Relaxed structures from a DFT study of the etch step (*Si)2(*SiF)Si• + SF6(g) → (*Si)2(*SiF)SiF + SF5(g) (the dangling bond taking F from SF6) on Si(100)-(2×1), with one F on each dimer atom

They can include metastable forms and reference structures, such as a clean host or a free molecule. Learned potentials proposed many of the starting structures, and made any amorphous part.

A slab (13 F, 16 H, 1 S and 56 Si atoms, net moment 1 μB), relaxed in r2SCAN+rVV10 with the first 32 atoms held:
86
Lattice="10.8715 0 0 0 10.8715 0 0 0 27.5" pbc="T T F"
H 0.806 0.806 6.004
H 6.24 0.804 6
H 1.912 1.912 6.004
H 7.35 1.914 6
H 3.523 3.523 6.004
H 8.957 3.522 6
H 4.63 4.63 6.004
H 10.068 4.632 6
H 0.804 6.24 6
H 6.241 6.241 6.004
H 1.914 7.35 6
H 7.348 7.348 6.004
H 3.522 8.957 6
H 8.959 8.959 6.004
H 4.632 10.068 6
H 10.066 10.066 6.004
Si 0 0 6.927
Si 5.436 0 6.927
Si 2.718 2.718 6.927
Si 8.154 2.718 6.927
Si 0 5.436 6.927
Si 5.436 5.436 6.927
Si 2.718 8.154 6.927
Si 8.154 8.154 6.927
Si 4.077 1.359 8.286
Si 9.513 1.359 8.286
Si 1.359 4.077 8.286
Si 6.795 4.077 8.286
Si 4.077 6.795 8.286
Si 9.513 6.795 8.286
Si 1.359 9.513 8.286
Si 6.795 9.513 8.286
Si 8.132 0.02 9.643
Si 5.45 2.702 9.645
Si 10.852 2.739 9.642
Si 8.177 5.416 9.641
Si 2.699 5.454 9.644
Si 0.02 8.132 9.643
Si 5.419 8.173 9.643
Si 2.74 10.848 9.64
Si 1.359 1.356 10.922
Si 4.073 4.079 10.941
Si 6.802 6.796 10.927
Si 9.509 9.508 10.928
Si 6.791 1.362 11.066
Si 9.517 4.081 11.071
Si 1.358 6.792 11.071
Si 4.078 9.51 11.069
Si 0 10.87 12.243
Si 2.707 2.716 12.261
Si 5.44 5.443 12.257
Si 8.154 8.152 12.264
Si 5.431 0.004 12.459
Si 8.148 2.727 12.453
Si 0.001 5.439 12.473
Si 2.718 8.15 12.46
Si 9.565 1.307 13.702
Si 4.016 1.416 13.728
Si 1.411 4.02 13.741
Si 6.742 4.142 13.729
Si 4.135 6.742 13.73
Si 9.46 6.856 13.744
Si 6.845 9.46 13.725
Si 1.303 9.572 13.716
Si 2.211 0.5 14.926
Si 0.491 2.201 14.921
Si 4.934 3.224 14.925
Si 3.242 4.916 14.886
Si 7.651 5.945 14.941
Si 5.936 7.658 14.939
Si 10.363 8.684 14.922
Si 8.649 10.386 14.913
F 2.588 0.11 16.435
F 0.07 2.532 16.431
F 5.338 2.826 16.423
F 5.542 8.042 16.445
F 10.753 8.353 16.442
F 8.266 10.779 16.419
F 8.027 5.553 16.45
F 0.128 5.471 16.709
F 1.559 4.36 18.01
F 1.518 6.58 18.053
S 0.444 5.447 18.268
F 10.251 4.315 18.463
F 10.212 6.532 18.511
F 0.773 5.42 19.803

A slab (13 F, 16 H, 1 S and 56 Si atoms, net moment 1 μB), relaxed in r2SCAN+rVV10 with the first 32 atoms held:
86
Lattice="10.8715 0 0 0 10.8715 0 0 0 27.5" pbc="T T F"
H 0.806 0.806 6.004
H 6.24 0.804 6
H 1.912 1.912 6.004
H 7.35 1.914 6
H 3.523 3.523 6.004
H 8.957 3.522 6
H 4.63 4.63 6.004
H 10.068 4.632 6
H 0.804 6.24 6
H 6.241 6.241 6.004
H 1.914 7.35 6
H 7.348 7.348 6.004
H 3.522 8.957 6
H 8.959 8.959 6.004
H 4.632 10.068 6
H 10.066 10.066 6.004
Si 0 0 6.927
Si 5.436 0 6.927
Si 2.718 2.718 6.927
Si 8.154 2.718 6.927
Si 0 5.436 6.927
Si 5.436 5.436 6.927
Si 2.718 8.154 6.927
Si 8.154 8.154 6.927
Si 4.077 1.359 8.286
Si 9.513 1.359 8.286
Si 1.359 4.077 8.286
Si 6.795 4.077 8.286
Si 4.077 6.795 8.286
Si 9.513 6.795 8.286
Si 1.359 9.513 8.286
Si 6.795 9.513 8.286
Si 8.129 0.022 9.643
Si 5.449 2.703 9.646
Si 10.854 2.736 9.642
Si 8.179 5.415 9.641
Si 2.698 5.454 9.644
Si 0.019 8.133 9.642
Si 5.417 8.174 9.642
Si 2.739 10.849 9.641
Si 1.361 1.356 10.926
Si 4.07 4.078 10.943
Si 6.801 6.796 10.922
Si 9.509 9.512 10.926
Si 6.788 1.362 11.07
Si 9.518 4.077 11.07
Si 1.358 6.793 11.07
Si 4.079 9.513 11.07
Si 10.867 0 12.245
Si 2.707 2.715 12.269
Si 5.437 5.447 12.252
Si 8.151 8.156 12.255
Si 5.427 0.007 12.468
Si 8.151 2.723 12.456
Si 0.004 5.435 12.469
Si 2.716 8.155 12.459
Si 9.566 1.303 13.713
Si 4.011 1.418 13.744
Si 1.414 4.021 13.749
Si 6.74 4.145 13.718
Si 4.134 6.746 13.725
Si 9.456 6.854 13.726
Si 6.848 9.462 13.725
Si 1.298 9.573 13.716
Si 2.201 0.496 14.938
Si 0.482 2.213 14.94
Si 4.939 3.235 14.925
Si 3.243 4.929 14.896
Si 7.649 5.946 14.928
Si 5.937 7.658 14.93
Si 10.368 8.661 14.923
Si 8.657 10.373 14.923
F 2.588 0.049 16.429
F 0.023 2.592 16.429
F 5.388 2.839 16.412
F 8.037 5.556 16.434
F 5.55 8.043 16.438
F 10.764 8.272 16.427
F 8.272 10.766 16.429
F 2.683 2.792 17.289
F 1.622 1.542 18.8
F 3.842 1.576 18.754
S 2.718 2.662 18.877
F 3.812 3.791 18.928
F 1.592 3.755 18.974
F 2.752 2.542 20.44

A slab (13 F, 16 H, 1 S and 56 Si atoms, net moment 1 μB), relaxed in r2SCAN+rVV10 with the first 32 atoms held:
86
Lattice="10.8715 0 0 0 10.8715 0 0 0 27.5" pbc="T T F"
H 0.806 0.806 6.004
H 6.24 0.804 6
H 1.912 1.912 6.004
H 7.35 1.914 6
H 3.523 3.523 6.004
H 8.957 3.522 6
H 4.63 4.63 6.004
H 10.068 4.632 6
H 0.804 6.24 6
H 6.241 6.241 6.004
H 1.914 7.35 6
H 7.348 7.348 6.004
H 3.522 8.957 6
H 8.959 8.959 6.004
H 4.632 10.068 6
H 10.066 10.066 6.004
Si 0 0 6.927
Si 5.436 0 6.927
Si 2.718 2.718 6.927
Si 8.154 2.718 6.927
Si 0 5.436 6.927
Si 5.436 5.436 6.927
Si 2.718 8.154 6.927
Si 8.154 8.154 6.927
Si 4.077 1.359 8.286
Si 9.513 1.359 8.286
Si 1.359 4.077 8.286
Si 6.795 4.077 8.286
Si 4.077 6.795 8.286
Si 9.513 6.795 8.286
Si 1.359 9.513 8.286
Si 6.795 9.513 8.286
Si 8.132 0.02 9.643
Si 5.45 2.703 9.645
Si 10.852 2.739 9.642
Si 8.178 5.416 9.641
Si 2.698 5.454 9.645
Si 0.02 8.132 9.642
Si 5.419 8.172 9.642
Si 2.739 10.849 9.64
Si 1.359 1.357 10.922
Si 4.072 4.079 10.942
Si 6.802 6.796 10.928
Si 9.51 9.509 10.927
Si 6.791 1.363 11.067
Si 9.517 4.08 11.072
Si 1.357 6.791 11.071
Si 4.078 9.511 11.068
Si 10.87 0 12.242
Si 2.706 2.716 12.263
Si 5.44 5.443 12.258
Si 8.156 8.152 12.262
Si 5.432 0.004 12.458
Si 8.149 2.726 12.455
Si 0.001 5.438 12.474
Si 2.717 8.15 12.458
Si 9.565 1.305 13.705
Si 4.016 1.416 13.727
Si 1.411 4.019 13.746
Si 6.741 4.143 13.731
Si 4.134 6.742 13.729
Si 9.459 6.855 13.744
Si 6.846 9.461 13.723
Si 1.303 9.572 13.712
Si 2.212 0.498 14.923
Si 0.493 2.198 14.925
Si 4.932 3.224 14.926
Si 3.241 4.919 14.891
Si 7.648 5.947 14.941
Si 5.935 7.66 14.933
Si 10.365 8.682 14.919
Si 8.65 10.382 14.916
F 2.591 0.103 16.43
F 0.077 2.523 16.438
F 5.336 2.817 16.422
F 5.545 8.048 16.439
F 10.759 8.352 16.438
F 8.269 10.774 16.422
F 8.021 5.56 16.453
F 0.115 5.449 16.706
F 1.582 4.375 17.997
F 1.525 6.594 17.995
S 0.465 5.46 18.258
F 10.287 4.323 18.5
F 10.23 6.541 18.5
F 0.828 5.468 19.785

A slab (13 F, 16 H, 1 S and 56 Si atoms, net moment 1 μB), relaxed in r2SCAN+rVV10 with the first 32 atoms held:
86
Lattice="10.8715 0 0 0 10.8715 0 0 0 27.5" pbc="T T F"
H 0.806 0.806 6.004
H 6.24 0.804 6
H 1.912 1.912 6.004
H 7.35 1.914 6
H 3.523 3.523 6.004
H 8.957 3.522 6
H 4.63 4.63 6.004
H 10.068 4.632 6
H 0.804 6.24 6
H 6.241 6.241 6.004
H 1.914 7.35 6
H 7.348 7.348 6.004
H 3.522 8.957 6
H 8.959 8.959 6.004
H 4.632 10.068 6
H 10.066 10.066 6.004
Si 0 0 6.927
Si 5.436 0 6.927
Si 2.718 2.718 6.927
Si 8.154 2.718 6.927
Si 0 5.436 6.927
Si 5.436 5.436 6.927
Si 2.718 8.154 6.927
Si 8.154 8.154 6.927
Si 4.077 1.359 8.286
Si 9.513 1.359 8.286
Si 1.359 4.077 8.286
Si 6.795 4.077 8.286
Si 4.077 6.795 8.286
Si 9.513 6.795 8.286
Si 1.359 9.513 8.286
Si 6.795 9.513 8.286
Si 8.132 0.021 9.643
Si 5.449 2.703 9.646
Si 10.852 2.739 9.642
Si 8.178 5.416 9.641
Si 2.698 5.455 9.644
Si 0.019 8.132 9.643
Si 5.419 8.172 9.643
Si 2.739 10.849 9.64
Si 1.36 1.357 10.921
Si 4.071 4.08 10.942
Si 6.802 6.795 10.928
Si 9.509 9.509 10.928
Si 6.791 1.363 11.067
Si 9.517 4.081 11.072
Si 1.357 6.792 11.071
Si 4.078 9.51 11.068
Si 10.87 0.001 12.242
Si 2.704 2.718 12.263
Si 5.437 5.445 12.258
Si 8.155 8.152 12.263
Si 5.43 0.004 12.458
Si 8.148 2.728 12.456
Si 0.001 5.438 12.475
Si 2.717 8.15 12.458
Si 9.565 1.307 13.706
Si 4.015 1.418 13.727
Si 1.411 4.021 13.746
Si 6.739 4.143 13.73
Si 4.13 6.741 13.731
Si 9.459 6.855 13.745
Si 6.844 9.461 13.723
Si 1.302 9.573 13.711
Si 2.212 0.498 14.923
Si 0.494 2.2 14.924
Si 4.928 3.228 14.924
Si 3.237 4.921 14.898
Si 7.645 5.947 14.94
Si 5.932 7.66 14.934
Si 10.364 8.684 14.919
Si 8.648 10.384 14.915
F 2.591 0.104 16.43
F 0.08 2.523 16.439
F 5.332 2.822 16.421
F 5.546 8.048 16.441
F 10.76 8.359 16.438
F 8.268 10.776 16.422
F 8.015 5.558 16.451
F 0.106 5.461 16.702
F 1.523 4.379 18.042
F 1.463 6.597 18.054
S 0.396 5.46 18.266
F 10.209 4.321 18.458
F 10.151 6.539 18.473
F 0.697 5.458 19.806

A molecule (5 F and 1 S atoms, net moment 1 μB), relaxed in r2SCAN+rVV10:
6
pbc="F F F"
S -0.092 0.167 -0.122
F -0.129 1.148 1.159
F 1.361 0.744 -0.52
F -1.585 -0.34 0.225
F -0.094 -0.743 -1.455
F 0.54 -0.976 0.713
